Relaxed structures from a DFT study of an O dangling bond (backed by one Al) near the interface of amorphous Al2O3 on monolayer MoS2

They can include metastable forms and reference structures, such as a clean host or a free molecule. Learned potentials proposed many of the starting structures, and made any amorphous part.

A periodic cell (Al60H7Mo16O94S32, net moment 1 μB), relaxed in r2SCAN+rVV10:
209
Lattice="12.6898 0 0 0 10.9897 0 0 0 19.6064" pbc="T T T"
S 1.004 0.629 1.241
S 4.223 0.715 1.301
S 7.383 0.705 1.331
S 10.535 0.706 1.331
S 5.808 3.462 1.335
S 8.966 3.456 1.344
S 12.126 3.475 1.349
S 4.218 6.193 1.343
S 7.385 6.187 1.348
S 2.625 8.91 1.32
S 5.794 8.929 1.332
S 8.966 8.937 1.335
S 12.12 8.913 1.331
S 2.662 3.491 1.36
S 1.031 6.197 1.358
S 10.549 6.193 1.352
Mo 2.607 10.773 2.833
Mo 1.052 2.528 2.882
Mo 4.223 2.538 2.885
Mo 7.382 2.534 2.897
Mo 10.556 2.533 2.895
Mo 2.632 5.305 2.914
Mo 5.797 5.281 2.91
Mo 8.971 5.278 2.913
Mo 12.14 5.296 2.919
Mo 1.03 8.029 2.897
Mo 4.215 8.021 2.896
Mo 7.383 8.028 2.892
Mo 10.546 8.023 2.905
Mo 5.794 10.772 2.877
Mo 8.962 10.771 2.893
Mo 12.144 10.767 2.857
S 1.037 0.692 4.404
S 4.192 0.693 4.419
S 7.372 0.697 4.447
S 10.562 0.696 4.44
S 2.631 3.45 4.437
S 12.166 3.435 4.442
S 2.618 8.966 4.433
S 5.794 8.952 4.448
S 12.138 8.955 4.449
S 5.794 3.442 4.461
S 8.972 3.437 4.463
S 1.037 6.213 4.476
S 4.215 6.207 4.475
S 7.383 6.204 4.464
S 10.549 6.199 4.475
S 8.961 8.946 4.458
H 1.75 10.924 6.573
H 8.215 7.073 6.756
H 8.896 2.435 7.132
H 3.024 2.593 7.315
O 11.192 3.812 7.342
O 2.11 0.166 7.441
O 2.055 2.892 7.386
O 11.492 6.872 7.71
O 8.36 7.119 7.714
O 10.377 9.425 7.664
O 12.177 0.92 7.842
O 4.531 2.294 7.809
O 9.28 1.96 7.878
O 0.582 9.168 7.888
O 6.46 4.812 8.031
O 3.667 5.038 8.149
Al 11.828 5.181 8.132
O 0.899 5.608 8.103
Al 1.173 1.563 8.245
Al 11.092 2.325 8.194
Al 10.059 7.83 8.196
Al 11.824 10.148 8.232
Al 0.606 7.415 8.326
O 2.556 7.833 8.333
Al 5.065 3.861 8.432
Al 2.006 4.305 8.518
Al 2.354 9.639 8.476
O 4.359 10.152 8.467
Al 6.947 6.331 8.621
O 5.436 7.391 8.617
Al 4.973 0.872 8.728
Al 3.774 6.668 8.796
O 6.645 1.344 9.162
O 0.324 3.031 9.234
Al 8.365 1.69 9.406
Al 5.341 8.985 9.404
O 2.177 1.351 9.695
O 11.398 5.119 9.874
O 9.929 7.501 9.906
O 10.723 2.207 9.965
O 0.071 7.588 10.035
O 11.846 10.181 10.024
O 9.189 0.329 10.176
O 5.079 3.654 10.232
O 2.446 4.008 10.206
O 7.426 6.454 10.326
O 6.707 9.62 10.26
O 1.997 9.902 10.259
O 4.678 0.8 10.547
O 3.511 6.429 10.56
Al 1.428 2.629 10.691
O 7.85 2.848 10.664
Al 11.607 3.572 10.704
Al 11.055 0.569 10.837
Al 11.356 6.691 10.774
Al 6.029 2.191 10.897
O 4.481 8.83 10.936
Al 0.406 9.128 10.93
Al 2.946 0.394 10.991
Al 3.812 4.717 11.146
Al 8.047 10.392 11.086
Al 8.751 7.416 11.316
O 0.002 1.165 11.446
Al 3.238 7.83 11.676
Al 6.662 5.883 11.805
O 8.976 9.112 11.831
Al 5.45 10.22 11.789
O 0.311 3.509 11.876
O 6.883 0.455 12.024
Al 8.67 3.4 12.092
O 10.383 3.82 12.055
O 10.061 6.517 12.123
O 2.432 1.928 12.192
O 1.577 8.217 12.185
O 5.143 5.241 12.321
O 12.39 5.986 12.29
O 11.863 8.701 12.344
O 10.468 0.123 12.529
O 3.721 10.604 12.478
O 5.704 2.563 12.665
O 7.542 4.599 12.711
O 2.692 4.661 12.687
O 7.563 7.081 12.749
Al 0.592 1.798 12.974
Al 10.337 9.385 12.994
Al 0.823 4.704 13.133
Al 10.775 5.225 13.12
O 8.662 2.083 13.241
Al 0.27 7.462 13.18
O 6.023 9.308 13.241
O 3.83 7.41 13.36
Al 10.163 1.331 13.748
Al 6.918 1.537 13.656
Al 3.042 2.984 13.661
Al 5.92 4.109 13.729
Al 2.982 0.105 13.941
O 1.247 0.306 13.901
Al 3.204 5.878 14.061
Al 7.949 6.028 14.123
O 11.846 1.82 14.154
O 1.311 3.126 14.189
O 1.369 6.162 14.193
Al 4.726 8.672 14.225
O 12.009 4.622 14.341
O 9.477 5.096 14.346
O 4.17 4.173 14.529
O 9.302 8.984 14.472
O 3.596 1.574 14.698
O 11.904 7.451 14.73
O 6.789 0.211 14.842
O 6.4 5.554 14.836
Al 7.315 9.433 14.795
O 6.724 2.914 14.86
O 3.452 9.755 15.009
O 11.586 10.038 15.039
Al 0.092 0.272 15.214
O 9.648 0.722 15.269
Al 12.43 3.117 15.45
O 5.856 8.536 15.552
Al 12.598 5.939 15.691
O 8.32 6.887 15.723
Al 10.007 7.393 15.781
O 3.48 6.168 15.853
Al 9.869 10.068 16.036
Al 9.759 4.632 16.071
Al 12.372 8.691 16.111
O 10.645 3.104 16.279
Al 4.262 4.634 16.297
O 0.325 1.576 16.388
Al 3.939 1.735 16.45
O 10.865 5.943 16.447
O 0.524 4.418 16.505
O 8.086 9.918 16.468
O 0.958 9.991 16.468
Al 6.871 3.061 16.628
Al 6.95 5.823 16.621
Al 2.725 9.825 16.622
Al 6.912 0.323 16.684
Al 9.693 1.685 16.729
O 0.822 7.314 16.652
O 8.185 4.439 16.815
O 10.698 8.621 16.832
O 5.595 1.631 16.922
O 3.208 3.303 16.863
O 5.758 4.404 17.086
O 8.011 1.74 17.192
Al 2.489 6.913 17.164
O 2.893 0.512 17.257
Al 5.428 8.383 17.254
O 3.502 8.425 17.396
O 10.467 0.284 17.509
Al 1.812 4.098 17.64
O 6.206 6.963 17.726
O 5.785 10.11 17.724
Al 1.221 1.003 17.796
O 2.473 5.563 18.232
H 10.458 0.008 18.43
H 5.25 10.574 18.38
O 1.281 2.661 18.567
O 0.801 0.076 19.25
H 0.629 2.812 19.274

A periodic cell (Al60H7Mo16O94S32, charge +1), relaxed in HSE06+D3(BJ):
209
Lattice="12.6898 0 0 0 10.9897 0 0 0 19.6064" pbc="T T T"
S 0.989 0.33 1.318
S 7.365 0.347 1.282
S 10.502 0.342 1.287
S 4.218 0.354 1.253
S 2.66 3.139 1.3
S 5.79 3.102 1.282
S 8.942 3.096 1.294
S 12.084 3.126 1.296
S 1.005 5.834 1.306
S 4.202 5.832 1.288
S 7.363 5.829 1.286
S 10.526 5.836 1.294
S 2.603 8.55 1.259
S 5.776 8.575 1.276
S 8.941 8.579 1.282
S 12.104 8.56 1.268
Mo 1.027 2.217 2.778
Mo 4.206 2.178 2.816
Mo 7.361 2.174 2.827
Mo 10.529 2.17 2.828
Mo 2.616 4.939 2.838
Mo 5.779 4.924 2.834
Mo 8.947 4.925 2.837
Mo 12.11 4.932 2.847
Mo 1.009 7.672 2.818
Mo 4.189 7.663 2.814
Mo 7.359 7.664 2.814
Mo 10.531 7.664 2.825
Mo 2.632 10.397 2.766
Mo 5.778 10.417 2.808
Mo 8.936 10.414 2.827
Mo 12.082 10.392 2.8
S 1.022 0.345 4.269
S 4.186 0.336 4.337
S 2.615 3.09 4.346
S 2.602 8.594 4.342
S 7.35 0.338 4.361
S 10.526 0.336 4.363
S 5.776 3.087 4.369
S 8.947 3.085 4.37
S 12.134 3.082 4.356
S 4.196 5.849 4.375
S 7.36 5.845 4.371
S 10.526 5.845 4.38
S 1.016 5.851 4.377
S 5.771 8.587 4.351
S 8.94 8.579 4.361
S 12.115 8.582 4.361
H 1.639 0.026 6.654
H 8.161 7.375 6.829
H 8.849 2.569 7.17
H 3.027 2.729 7.385
O 2.062 3.03 7.433
O 11.224 3.925 7.36
O 2.06 0.293 7.476
O 10.384 9.534 7.715
O 11.489 6.977 7.75
O 8.336 7.288 7.771
O 12.162 1.05 7.888
O 9.248 2.102 7.908
O 4.528 2.442 7.869
O 0.568 9.291 7.938
O 6.442 4.968 8.077
O 0.905 5.742 8.144
Al 11.061 2.447 8.207
O 3.666 5.19 8.2
Al 11.841 5.289 8.178
Al 10.068 7.941 8.247
Al 1.16 1.709 8.295
Al 11.816 10.272 8.292
Al 0.597 7.541 8.385
O 2.541 7.977 8.403
Al 5.06 4.009 8.493
Al 2.326 9.783 8.544
O 4.317 10.309 8.521
Al 2.016 4.446 8.56
Al 6.924 6.482 8.674
O 5.413 7.542 8.672
Al 4.95 1.023 8.799
Al 3.758 6.812 8.866
O 6.627 1.491 9.224
O 0.343 3.171 9.281
Al 8.352 1.833 9.453
Al 5.289 9.134 9.454
O 2.18 1.484 9.733
O 11.412 5.216 9.916
O 9.935 7.584 9.944
O 10.707 2.334 9.97
O 0.054 7.709 10.085
O 11.835 10.308 10.079
O 9.169 0.467 10.213
O 2.469 4.156 10.244
O 5.083 3.796 10.286
O 6.651 9.779 10.293
O 1.959 10.045 10.32
O 7.41 6.59 10.374
O 4.662 0.934 10.611
O 3.507 6.568 10.625
Al 1.46 2.786 10.716
O 7.852 2.99 10.704
Al 11.635 3.66 10.732
Al 11.356 6.782 10.812
Al 11.043 0.708 10.857
Al 6.033 2.331 10.943
Al 2.929 0.523 11.043
O 4.436 8.98 10.984
Al 0.387 9.241 10.985
Al 8.007 10.527 11.095
Al 3.826 4.86 11.199
Al 8.754 7.515 11.341
O 12.653 1.353 11.457
Al 3.214 7.966 11.735
O 8.943 9.229 11.799
Al 5.423 10.372 11.822
O 0.343 3.659 11.908
Al 6.668 6.023 11.862
O 6.871 0.596 12.054
Al 8.68 3.535 12.124
O 10.405 3.912 12.088
O 2.426 2.067 12.218
O 10.061 6.618 12.158
O 1.55 8.341 12.239
O 12.389 6.113 12.339
O 5.154 5.383 12.374
O 11.841 8.827 12.397
O 10.468 0.242 12.546
O 3.695 10.74 12.535
O 5.708 2.703 12.701
O 7.559 4.734 12.742
O 2.704 4.789 12.737
O 7.588 7.209 12.793
Al 10.281 9.5 12.948
Al 0.614 1.973 12.958
Al 10.797 5.325 13.145
Al 0.839 4.842 13.173
Al 0.24 7.593 13.237
O 8.653 2.212 13.265
O 6.008 9.456 13.264
O 3.82 7.544 13.409
Al 10.142 1.463 13.738
Al 6.913 1.672 13.675
Al 3.053 3.104 13.702
Al 5.94 4.242 13.761
O 1.22 0.442 13.901
Al 2.949 0.218 13.998
O 11.838 1.958 14.131
Al 3.215 6.002 14.1
Al 8.002 6.142 14.147
O 1.317 3.247 14.217
O 1.371 6.29 14.239
Al 4.724 8.813 14.254
O 12.031 4.738 14.372
O 9.511 5.177 14.37
O 9.311 9.194 14.455
O 4.193 4.287 14.557
O 3.583 1.685 14.737
O 11.888 7.561 14.804
Al 7.335 9.579 14.796
O 6.816 0.346 14.857
O 6.733 3.04 14.882
O 6.451 5.679 14.869
Al 12.641 0.538 15.08
O 3.409 9.856 15.059
O 11.694 10.135 15.181
O 9.745 0.835 15.283
Al 12.449 3.259 15.477
O 5.877 8.673 15.56
Al 12.64 6.061 15.72
O 8.421 6.997 15.724
Al 10.119 7.465 15.824
O 3.501 6.258 15.889
Al 9.887 10.166 16.045
Al 9.793 4.74 16.094
O 10.676 3.213 16.303
Al 4.303 4.734 16.316
Al 12.422 8.857 16.267
O 0.307 1.665 16.362
Al 3.969 1.838 16.481
O 0.561 4.529 16.525
O 10.922 6.017 16.512
O 8.108 10.05 16.475
Al 6.9 3.18 16.641
Al 7.005 5.933 16.635
Al 6.94 0.446 16.691
Al 9.725 1.794 16.742
O 0.87 7.452 16.682
Al 2.775 9.908 16.711
O 8.222 4.549 16.84
O 5.627 1.744 16.944
O 3.26 3.408 16.898
O 10.707 8.729 16.887
O 1.006 10.125 16.858
O 5.797 4.525 17.111
O 8.043 1.858 17.189
Al 2.525 6.995 17.204
O 2.957 0.608 17.301
Al 5.49 8.492 17.263
O 3.567 8.499 17.44
O 10.465 0.402 17.562
Al 1.202 0.922 17.704
Al 1.837 4.149 17.65
O 6.291 7.088 17.734
O 5.83 10.216 17.75
O 2.463 5.633 18.257
H 5.269 10.68 18.376
H 10.317 0.122 18.466
O 1.267 2.651 18.489
H 0.518 2.786 19.084
O 0.877 0.203 19.4

A periodic cell (Al60H7Mo16O94S32, net moment 1 μB), relaxed in HSE06+D3(BJ):
209
Lattice="12.6898 0 0 0 10.9897 0 0 0 19.6064" pbc="T T T"
S 1.006 0.684 1.211
S 4.221 0.796 1.297
S 7.38 0.781 1.321
S 10.536 0.784 1.318
S 5.804 3.54 1.331
S 8.964 3.534 1.334
S 12.134 3.549 1.349
S 4.214 6.263 1.345
S 7.383 6.262 1.344
S 10.552 6.265 1.344
S 2.627 8.976 1.314
S 5.791 9.002 1.328
S 8.966 9.01 1.324
S 12.122 8.979 1.321
S 2.654 3.567 1.368
S 1.035 6.267 1.358
Mo 2.611 10.839 2.799
Mo 5.791 10.849 2.848
Mo 12.141 10.834 2.821
Mo 1.05 2.621 2.889
Mo 4.222 2.615 2.863
Mo 7.381 2.611 2.867
Mo 10.553 2.609 2.863
Mo 2.632 5.378 2.901
Mo 5.797 5.357 2.888
Mo 8.971 5.354 2.885
Mo 12.139 5.37 2.897
Mo 1.03 8.101 2.871
Mo 4.213 8.095 2.873
Mo 7.383 8.104 2.865
Mo 10.546 8.097 2.874
Mo 8.963 10.847 2.858
S 1.038 0.757 4.35
S 4.189 0.766 4.369
S 7.373 0.771 4.393
S 10.562 0.769 4.383
S 2.639 3.528 4.413
S 5.797 3.516 4.415
S 8.97 3.511 4.413
S 12.149 3.516 4.408
S 1.034 6.29 4.435
S 4.219 6.285 4.435
S 7.386 6.282 4.418
S 10.547 6.278 4.427
S 2.617 9.04 4.386
S 5.794 9.029 4.401
S 8.963 9.025 4.406
S 12.137 9.031 4.398
H 1.738 10.925 6.608
H 8.212 7.054 6.796
H 8.887 2.45 7.186
H 3.021 2.59 7.366
O 2.058 2.885 7.43
O 11.202 3.795 7.385
O 2.083 0.157 7.479
O 11.492 6.848 7.75
O 8.354 7.109 7.749
O 10.383 9.402 7.716
O 12.169 0.912 7.891
O 9.269 1.963 7.92
O 4.533 2.297 7.855
O 0.573 9.153 7.933
O 6.443 4.821 8.073
O 0.901 5.599 8.146
Al 11.083 2.314 8.231
O 3.659 5.038 8.197
Al 11.835 5.161 8.176
Al 10.063 7.807 8.234
Al 1.165 1.562 8.287
Al 11.821 10.137 8.28
Al 0.596 7.402 8.369
O 2.547 7.831 8.377
Al 5.057 3.863 8.476
Al 2.33 9.633 8.517
O 4.348 10.162 8.5
Al 2.005 4.295 8.563
Al 6.934 6.335 8.66
O 5.423 7.396 8.657
Al 4.966 0.876 8.772
Al 3.764 6.668 8.84
O 6.638 1.348 9.207
O 0.331 3.028 9.275
Al 8.359 1.686 9.448
Al 5.317 8.991 9.435
O 2.169 1.343 9.733
O 11.4 5.099 9.912
O 9.925 7.472 9.938
O 10.723 2.196 9.997
O 0.056 7.576 10.071
O 11.848 10.179 10.068
O 9.181 0.325 10.208
O 2.451 3.997 10.245
O 5.077 3.651 10.27
O 6.68 9.631 10.289
O 1.981 9.899 10.295
O 7.415 6.456 10.361
O 4.671 0.795 10.584
O 3.503 6.426 10.6
Al 1.429 2.623 10.731
O 7.854 2.849 10.694
Al 11.616 3.553 10.738
Al 11.349 6.669 10.804
Al 11.058 0.567 10.869
Al 6.035 2.191 10.925
Al 2.939 0.384 11.019
O 4.459 8.834 10.961
Al 0.396 9.111 10.963
Al 8.032 10.387 11.106
Al 3.813 4.714 11.177
Al 8.751 7.401 11.346
O 12.681 1.185 11.477
Al 3.224 7.83 11.702
Al 6.662 5.88 11.838
O 8.965 9.103 11.838
Al 5.441 10.232 11.799
O 0.317 3.51 11.909
O 6.88 0.459 12.041
Al 8.675 3.395 12.12
O 10.387 3.808 12.08
O 2.426 1.921 12.227
O 10.06 6.507 12.153
O 1.563 8.206 12.207
O 5.144 5.241 12.347
O 12.383 5.973 12.316
O 11.856 8.691 12.371
O 10.469 0.112 12.549
O 3.712 10.601 12.501
O 5.716 2.563 12.683
O 7.546 4.595 12.728
O 2.692 4.654 12.715
O 7.569 7.071 12.775
Al 0.59 1.802 13.005
Al 10.324 9.375 12.998
Al 10.78 5.212 13.139
Al 0.82 4.7 13.164
Al 0.258 7.449 13.197
O 6.02 9.316 13.243
O 8.671 2.075 13.258
O 3.82 7.415 13.38
Al 6.925 1.54 13.664
Al 3.031 2.987 13.686
Al 5.922 4.101 13.743
Al 10.168 1.321 13.763
O 1.24 0.311 13.926
Al 2.973 0.121 13.953
Al 3.204 5.877 14.071
Al 7.96 6.008 14.136
O 11.845 1.815 14.18
O 1.306 3.125 14.215
O 1.365 6.16 14.204
Al 4.718 8.691 14.22
O 12.009 4.616 14.362
O 9.482 5.074 14.357
O 4.174 4.167 14.54
O 9.3 8.988 14.475
O 3.591 1.58 14.712
O 11.894 7.443 14.745
O 6.788 0.212 14.841
O 6.409 5.542 14.846
Al 7.308 9.441 14.793
O 6.729 2.909 14.867
O 3.45 9.768 15.013
O 11.591 10.036 15.066
Al 0.09 0.271 15.238
O 9.651 0.714 15.278
Al 12.423 3.113 15.472
O 5.852 8.542 15.539
Al 12.594 5.933 15.704
O 8.339 6.866 15.725
Al 10.018 7.381 15.785
O 3.476 6.153 15.857
Al 9.864 10.059 16.036
Al 9.757 4.627 16.081
Al 12.367 8.689 16.122
O 10.638 3.098 16.294
Al 4.268 4.629 16.3
O 0.319 1.57 16.414
Al 3.941 1.737 16.457
O 0.521 4.413 16.517
O 10.866 5.934 16.459
O 8.08 9.918 16.459
O 0.959 9.987 16.485
Al 6.871 3.057 16.63
Al 6.953 5.812 16.621
Al 2.723 9.825 16.621
Al 6.91 0.323 16.675
Al 9.686 1.677 16.733
O 0.818 7.312 16.653
O 8.185 4.431 16.823
O 10.692 8.613 16.836
O 5.595 1.626 16.923
O 3.214 3.304 16.873
O 5.76 4.396 17.09
O 8.005 1.736 17.19
Al 2.485 6.908 17.158
Al 5.427 8.378 17.235
O 2.894 0.512 17.257
O 3.499 8.42 17.381
O 10.443 0.279 17.524
Al 1.816 4.1 17.642
O 6.203 6.961 17.704
O 5.786 10.1 17.712
Al 1.235 1.006 17.808
O 2.464 5.568 18.229
H 10.401 0.016 18.443
H 5.269 10.552 18.383
O 1.293 2.664 18.574
O 0.87 0.086 19.286
H 0.674 2.818 19.303

A periodic cell (Al60H7Mo16O94S32, charge -1), relaxed in HSE06+D3(BJ):
209
Lattice="12.6898 0 0 0 10.9897 0 0 0 19.6064" pbc="T T T"
S 4.285 0.876 1.438
S 7.457 0.88 1.441
S 10.63 0.881 1.447
S 5.877 3.632 1.437
S 9.051 3.628 1.444
S 4.288 6.384 1.441
S 7.459 6.372 1.442
S 10.635 6.378 1.445
S 2.704 9.12 1.447
S 5.866 9.118 1.446
S 9.048 9.124 1.438
S 12.215 9.12 1.44
S 1.114 0.861 1.476
S 2.721 3.649 1.456
S 12.217 3.643 1.45
S 1.11 6.389 1.451
Mo 1.121 2.724 2.984
Mo 4.297 2.712 2.978
Mo 7.46 2.714 2.978
Mo 10.638 2.715 2.986
Mo 2.704 5.478 2.982
Mo 5.87 5.46 2.982
Mo 9.049 5.459 2.982
Mo 12.221 5.467 2.992
Mo 1.111 8.216 2.986
Mo 4.288 8.205 2.992
Mo 7.461 8.21 2.973
Mo 10.631 8.209 2.985
Mo 2.71 10.948 2.986
Mo 12.207 10.946 2.986
Mo 5.872 10.955 2.979
Mo 9.042 10.954 2.982
S 1.107 0.885 4.505
S 4.291 0.883 4.521
S 7.456 0.882 4.518
S 10.627 0.881 4.522
S 2.714 3.643 4.505
S 5.874 3.627 4.519
S 9.047 3.625 4.52
S 12.232 3.63 4.518
S 1.116 6.387 4.528
S 4.288 6.376 4.528
S 7.461 6.38 4.511
S 10.627 6.377 4.521
S 2.7 9.122 4.529
S 5.879 9.125 4.521
S 9.04 9.123 4.518
S 12.211 9.122 4.527
H 1.715 10.835 6.593
H 8.199 7.014 6.789
H 8.918 2.487 7.192
H 3.034 2.554 7.332
O 11.155 3.784 7.347
O 2.086 0.107 7.44
O 2.064 2.848 7.363
O 11.467 6.825 7.725
O 8.342 7.086 7.741
O 10.374 9.374 7.67
O 12.162 0.876 7.841
O 4.521 2.27 7.804
O 9.275 1.942 7.897
O 0.562 9.124 7.895
O 6.43 4.807 8.055
O 3.649 5.021 8.133
Al 11.81 5.137 8.15
O 0.877 5.573 8.079
Al 1.164 1.523 8.223
Al 11.114 2.306 8.224
Al 10.047 7.791 8.226
Al 11.81 10.107 8.248
Al 0.581 7.375 8.337
O 2.533 7.802 8.342
Al 5.042 3.838 8.438
Al 1.99 4.272 8.485
Al 2.326 9.605 8.511
O 4.343 10.128 8.476
O 5.414 7.377 8.629
Al 4.937 0.851 8.749
Al 6.923 6.318 8.657
Al 3.757 6.645 8.804
O 6.613 1.319 9.163
O 0.298 2.989 9.165
Al 8.338 1.647 9.41
Al 5.321 8.97 9.428
O 2.166 1.32 9.663
O 11.372 5.076 9.879
O 9.91 7.472 9.927
O 10.7 2.178 9.975
O 0.04 7.542 10.032
O 11.828 10.14 10.029
O 9.154 0.286 10.165
O 5.035 3.606 10.22
O 2.407 3.988 10.167
O 6.693 9.58 10.279
O 1.956 9.885 10.271
O 7.407 6.449 10.351
O 4.649 0.772 10.556
Al 1.388 2.601 10.645
O 3.496 6.396 10.553
O 7.827 2.82 10.65
Al 11.549 3.544 10.736
Al 11.038 0.533 10.825
Al 11.328 6.652 10.788
Al 6.008 2.156 10.886
O 4.445 8.804 10.94
Al 0.385 9.074 10.939
Al 2.906 0.391 11.017
Al 3.779 4.682 11.126
Al 8.037 10.347 11.115
O 12.674 1.171 11.379
Al 8.748 7.412 11.362
Al 3.226 7.785 11.687
O 0.283 3.491 11.836
Al 6.644 5.875 11.821
Al 5.401 10.196 11.815
O 8.994 9.097 11.872
O 6.855 0.411 12.026
O 2.405 1.942 12.105
Al 8.628 3.371 12.087
O 10.338 3.791 12.062
O 10.037 6.467 12.121
O 1.557 8.143 12.156
O 5.129 5.204 12.281
O 12.357 5.929 12.274
O 11.858 8.649 12.336
O 10.441 0.112 12.485
O 3.673 10.585 12.485
O 5.713 2.538 12.633
O 2.665 4.627 12.649
O 7.521 4.579 12.706
O 7.547 7.055 12.772
Al 0.574 1.779 12.917
Al 0.793 4.653 13.119
Al 10.752 5.193 13.125
Al 10.39 9.399 13.099
O 8.628 2.052 13.219
Al 0.256 7.393 13.157
O 5.957 9.269 13.245
O 3.806 7.359 13.356
Al 6.892 1.496 13.636
Al 3.012 2.939 13.586
Al 10.13 1.301 13.712
Al 5.894 4.068 13.695
O 1.232 0.304 13.765
Al 3.165 5.833 14.039
Al 2.95 10.988 14.006
O 11.806 1.791 14.069
O 1.287 3.081 14.136
Al 7.913 5.982 14.132
O 1.336 6.104 14.158
O 11.977 4.551 14.326
O 9.451 5.071 14.343
Al 4.65 8.657 14.253
O 4.147 4.138 14.467
O 9.194 8.9 14.462
O 3.619 1.55 14.554
O 11.829 7.322 14.672
O 6.757 0.167 14.813
O 6.692 2.874 14.83
O 6.362 5.499 14.821
Al 7.25 9.377 14.766
O 11.413 9.972 14.779
Al 0.062 0.092 15.049
O 3.444 9.694 15.069
O 9.581 0.674 15.213
Al 12.392 2.984 15.405
O 5.835 8.447 15.522
Al 12.535 5.81 15.69
O 8.279 6.804 15.745
O 3.416 6.088 15.834
Al 9.954 7.312 15.753
O 0.939 9.692 15.838
Al 12.334 8.53 15.983
Al 9.793 10.002 15.952
Al 9.714 4.561 16.055
O 10.592 3.025 16.234
Al 4.251 4.586 16.232
O 0.266 1.393 16.286
Al 3.953 1.714 16.291
O 8.034 9.874 16.446
O 0.467 4.266 16.48
O 10.814 5.869 16.451
Al 6.865 0.267 16.649
Al 6.84 3.007 16.597
Al 6.899 5.777 16.613
O 0.726 7.155 16.645
Al 9.646 1.607 16.682
O 10.685 8.579 16.728
O 3.201 3.265 16.773
O 8.144 4.378 16.803
O 5.577 1.595 16.872
Al 2.426 9.766 16.87
O 2.898 0.535 16.968
O 5.725 4.35 17.059
O 7.977 1.683 17.17
Al 2.413 6.814 17.152
Al 5.311 8.326 17.198
O 10.413 0.197 17.436
O 3.416 8.317 17.391
Al 1.784 3.975 17.581
Al 1.263 0.871 17.673
O 6.122 6.919 17.693
O 5.727 10.052 17.686
O 2.372 5.451 18.217
H 5.065 10.563 18.158
O 1.311 10.262 18.288
H 10.424 10.868 18.336
O 1.279 2.489 18.512
H 1.452 2.491 19.459
